Relaxed structures: P212121 BaSiO3(001) on P42/mnm TiO2(110)

3 cells of BaSiO3(001) on 4 of TiO2(110), with [110] along [1-11]; the film is strained by +4.1% and −3.5% in the plane and +0.3% along its normal. The learned potential PET-MAD placed the film on the substrate, for up to three pairs of terminations. DFT then relaxed up to 6 Å on each side of the interface, with the rest of the substrate held and the rest of the film rigid, and the same atoms of each slab alone.

The interface (18 Ba, 150 O, 18 Si and 48 Ti atoms), relaxed in r2SCAN+rVV10:
234
Lattice="2.9574 6.4877 0 -8.8722 6.4877 0 0 0 50.4" pbc="T T F"
O -8.862 6.484 6.698
O -5.905 6.484 6.698
O -2.947 6.484 6.698
O 0.01 6.484 6.698
O -1.474 2.026 7.826
O -4.43 4.46 7.832
O -1.473 4.46 7.832
O 1.485 4.46 7.832
Ti -7.375 6.491 7.76
Ti -4.418 6.491 7.76
Ti -1.461 6.491 7.76
Ti 1.497 6.491 7.76
O -7.389 8.514 7.826
O -4.431 8.514 7.826
O -1.474 8.514 7.826
O -4.43 10.948 7.832
Ti -2.954 3.245 8.154
Ti 0.003 3.245 8.154
Ti -5.911 9.732 8.154
Ti -2.954 9.732 8.154
O 0 0.003 9.237
O -5.915 6.491 9.237
O -2.957 6.491 9.237
O 0 6.491 9.237
O -2.957 3.242 9.951
O 0 3.242 9.951
O -5.915 9.73 9.951
O -2.957 9.73 9.951
Ti -8.861 6.487 11.089
Ti -5.903 6.487 11.089
Ti -2.946 6.487 11.089
Ti 0.012 6.487 11.089
O -1.479 1.298 11.198
O -4.437 5.187 11.197
O -1.48 5.187 11.197
O 1.478 5.187 11.197
O -7.394 7.786 11.198
O -4.436 7.786 11.198
O -1.479 7.786 11.198
O -4.437 11.675 11.197
Ti -1.479 3.243 11.309
Ti 1.478 3.243 11.309
Ti -4.437 9.731 11.309
Ti -1.479 9.731 11.309
O -2.957 3.244 12.485
O 0 3.244 12.485
O -5.915 9.732 12.485
O -2.957 9.732 12.485
O 0 0 13.189
O -5.915 6.488 13.189
O -2.957 6.488 13.189
O 0 6.488 13.189
O -1.479 1.974 14.459
Ti -2.957 3.244 14.459
Ti 0 3.244 14.459
O -4.436 4.514 14.459
O -1.479 4.514 14.459
O 1.479 4.514 14.459
Ti -7.394 6.488 14.459
Ti -4.436 6.488 14.459
Ti -1.479 6.488 14.459
Ti 1.479 6.488 14.459
O -7.394 8.462 14.459
O -4.436 8.462 14.459
O -1.479 8.462 14.459
Ti -5.915 9.732 14.459
Ti -2.957 9.732 14.459
O -4.436 11.001 14.459
O 0 0 15.729
O -5.915 6.488 15.729
O -2.957 6.488 15.729
O 0 6.488 15.729
O -2.957 3.244 16.433
O 0 3.244 16.433
O -5.915 9.732 16.433
O -2.957 9.732 16.433
Ti 0 0 17.703
O -1.479 1.27 17.703
Ti -4.436 3.244 17.703
Ti -1.479 3.244 17.703
Ti 1.479 3.244 17.703
O -4.436 5.218 17.703
O -1.479 5.218 17.703
O 1.479 5.218 17.703
Ti -5.915 6.488 17.703
Ti -2.957 6.488 17.703
Ti 0 6.488 17.703
O -7.394 7.758 17.703
O -4.436 7.758 17.703
O -1.479 7.758 17.703
Ti -4.436 9.732 17.703
O -4.436 11.706 17.703
O -2.957 3.244 18.973
O 0 3.244 18.973
O -5.915 9.732 18.973
O -2.957 9.732 18.973
O 0 0 19.677
O -5.915 6.488 19.677
O -2.957 6.488 19.677
O 0 6.488 19.677
Ti -7.388 6.508 20.83
Ti -1.434 6.511 20.846
O -1.466 1.969 20.943
O -1.478 8.446 20.94
O -7.384 8.458 20.94
O -4.444 8.451 20.94
O -4.433 11.007 20.945
Ti -2.901 3.228 20.967
Ti 0.039 3.274 20.985
O -4.444 4.523 20.968
O -1.472 4.529 20.954
O 1.486 4.525 20.966
Ti -4.313 6.488 20.985
Ti 1.615 6.492 21.039
Ti -5.87 9.719 20.996
Ti -2.933 9.756 20.963
O -8.86 6.489 22.233
O -5.932 6.508 22.184
O 0.009 6.496 22.241
O -2.98 6.504 22.269
O -2.941 3.192 22.871
O 0.025 3.244 22.913
O -5.907 9.708 22.947
O -3.013 9.701 22.897
Ti -5.966 6.454 23.929
Ti -0.013 6.477 24.02
Ti -4.458 3.274 24.069
O -4.507 5.232 24.211
Ti -7.388 9.689 24.193
O -1.448 5.233 24.257
O -1.498 1.228 24.356
Ti -1.47 3.24 24.351
Ti -2.959 6.432 24.433
O -7.38 7.708 24.414
O -1.464 7.697 24.406
Ti -4.447 9.714 24.437
O 1.458 5.259 24.477
O -4.521 7.67 24.468
O -4.436 11.758 24.467
Ti -0.045 0.045 24.7
O 0.006 3.216 25.443
O -2.984 3.307 25.357
O -2.878 9.73 25.374
O -5.971 9.743 25.477
O -2.996 6.186 26.337
O -0.149 0.157 26.594
Ba -5.571 6.961 27.236
Ba -1.314 8.934 27.336
Ba 1.332 4.324 27.442
O -0.534 6.1 27.381
Si -2.076 5.835 27.644
O -4.188 8.942 27.615
Si -0.144 1.046 27.984
O -1.386 2.108 28.095
O -7.612 8.245 28.207
O -2.494 4.402 28.337
O -5.813 4.655 28.381
Si -3.938 10.023 28.718
O -2.509 6.947 28.796
O 2.491 6.49 29.242
Si -1.687 3.258 29.284
O -5.356 10.615 29.326
O -0.338 3.85 29.895
O -4.943 7.21 29.926
O -3.217 9.202 30.026
Si -3.392 7.563 30.058
O -2.776 2.682 30.314
Si -5.681 11.906 30.332
Ba -4.706 4.756 30.824
Ba -0.092 6.463 30.783
Ba -7.018 8.69 30.823
O -7.382 5.983 31.129
O 2.018 4.919 31.292
O -2.704 6.923 31.357
O -4.223 4.681 33.309
O 0.706 6.843 33.309
O -6.195 9.006 33.309
Ba -1.694 3.095 33.674
Ba -3.665 7.42 33.674
Ba -5.637 11.745 33.674
O 0.351 1.461 34.268
O -1.62 5.786 34.268
O -3.592 10.111 34.268
Si -5.014 3.991 34.51
Si -0.085 6.153 34.51
Si -6.986 8.316 34.51
O 0.663 4.707 34.908
O -6.238 6.87 34.908
O -1.309 9.032 34.908
O -4.89 4.873 35.925
O 0.039 7.036 35.925
O -6.861 9.199 35.925
Si 1.404 4.225 36.326
Si -5.496 6.388 36.326
Si -0.567 8.55 36.326
O -2.253 2.998 36.572
O -4.224 7.323 36.572
O -6.196 11.648 36.572
Ba -0.147 1.234 37.174
Ba -2.119 5.56 37.174
Ba -4.091 9.885 37.174
O 0.375 4.044 37.53
O -6.525 6.207 37.53
O -1.596 8.369 37.53
O -1.101 0.859 39.544
O -3.072 5.184 39.544
O -5.044 9.509 39.544
Ba 1.237 4.624 39.935
Ba -5.664 6.786 39.935
Ba -0.735 8.949 39.935
O -0.784 6.245 40.631
O -7.684 8.407 40.631
O -2.755 10.57 40.631
Si -0.369 1.549 40.78
Si -2.341 5.874 40.78
Si -4.312 10.199 40.78
O -1.153 2.985 41.119
O -3.124 7.311 41.119
O -5.096 11.636 41.119
O -0.517 0.661 42.186
O -2.489 4.986 42.186
O -4.461 9.311 42.186
Si -1.833 3.474 42.591
Si -3.805 7.8 42.591
Si -5.777 12.125 42.591
O -3.126 2.56 42.814
O 1.803 4.722 42.814
O -5.097 6.885 42.814
Ba -5.276 4.331 43.367
Ba -0.347 6.493 43.367
Ba -7.248 8.656 43.367
O -0.72 3.658 43.696
O -7.621 5.821 43.696
O -2.691 7.983 43.696

The strained slab of P212121 BaSiO3(001) alone (18 Ba, 54 O and 18 Si atoms), relaxed in r2SCAN+rVV10:
90
Lattice="2.9574 6.4877 0 -8.8722 6.4877 0 0 0 30.24" pbc="T T F"
O -3.177 5.156 6.835
O 1.754 7.316 6.835
O -5.147 9.48 6.836
Ba 1.281 4.628 7.191
Ba -5.62 6.79 7.192
Ba -0.691 8.953 7.192
O -0.769 6.223 7.746
O -7.67 8.386 7.749
O -2.741 10.548 7.747
Si -0.344 1.538 7.955
Si -2.316 5.864 7.955
Si -4.288 10.189 7.956
O -1.066 3.022 8.351
O -3.036 7.348 8.351
O -5.009 11.673 8.351
O -0.429 0.704 9.422
O -2.4 5.03 9.422
O -4.372 9.355 9.422
Si -1.83 3.494 9.76
Si -3.801 7.819 9.76
Si -5.773 12.144 9.761
O -3.145 2.583 9.909
O 1.785 4.745 9.91
O -5.116 6.908 9.909
Ba -5.229 4.344 10.614
Ba -0.299 6.507 10.614
Ba -7.201 8.669 10.614
O -0.817 3.589 10.989
O -7.717 5.753 10.989
O -2.788 7.914 10.99
O -4.223 4.676 13.009
O 0.705 6.839 13.009
O -6.195 9.001 13.009
Ba -1.693 3.09 13.373
Ba -3.665 7.415 13.373
Ba -5.637 11.741 13.373
O 0.351 1.456 13.967
O -1.621 5.782 13.967
O -3.592 10.107 13.967
Si -5.014 3.987 14.21
Si -0.085 6.149 14.21
Si -6.986 8.312 14.21
O 0.663 4.703 14.608
O -6.238 6.865 14.608
O -1.309 9.028 14.608
O -4.89 4.869 15.625
O 0.039 7.032 15.625
O -6.861 9.194 15.625
Si 1.404 4.221 16.026
Si -5.496 6.383 16.026
Si -0.567 8.546 16.026
O -2.253 2.993 16.272
O -4.224 7.318 16.272
O -6.196 11.643 16.272
Ba -0.147 1.23 16.874
Ba -2.119 5.555 16.874
Ba -4.091 9.88 16.874
O 0.375 4.04 17.23
O -6.525 6.202 17.23
O -1.596 8.365 17.23
O -1.101 0.854 19.243
O -3.073 5.179 19.243
O -5.044 9.505 19.243
Ba 1.237 4.62 19.634
Ba -5.664 6.782 19.634
Ba -0.735 8.945 19.634
O -0.784 6.24 20.331
O -7.684 8.403 20.331
O -2.755 10.565 20.331
Si -0.369 1.544 20.479
Si -2.341 5.87 20.479
Si -4.312 10.195 20.479
O -1.153 2.981 20.819
O -3.125 7.306 20.819
O -5.096 11.631 20.819
O -0.517 0.656 21.886
O -2.489 4.982 21.886
O -4.461 9.307 21.886
Si -1.833 3.47 22.29
Si -3.805 7.795 22.29
Si -5.777 12.12 22.29
O -3.126 2.556 22.514
O 1.803 4.718 22.514
O -5.097 6.881 22.514
Ba -5.276 4.327 23.067
Ba -0.347 6.489 23.067
Ba -7.248 8.652 23.067
O -0.72 3.654 23.395
O -7.621 5.816 23.395
O -2.692 7.979 23.395
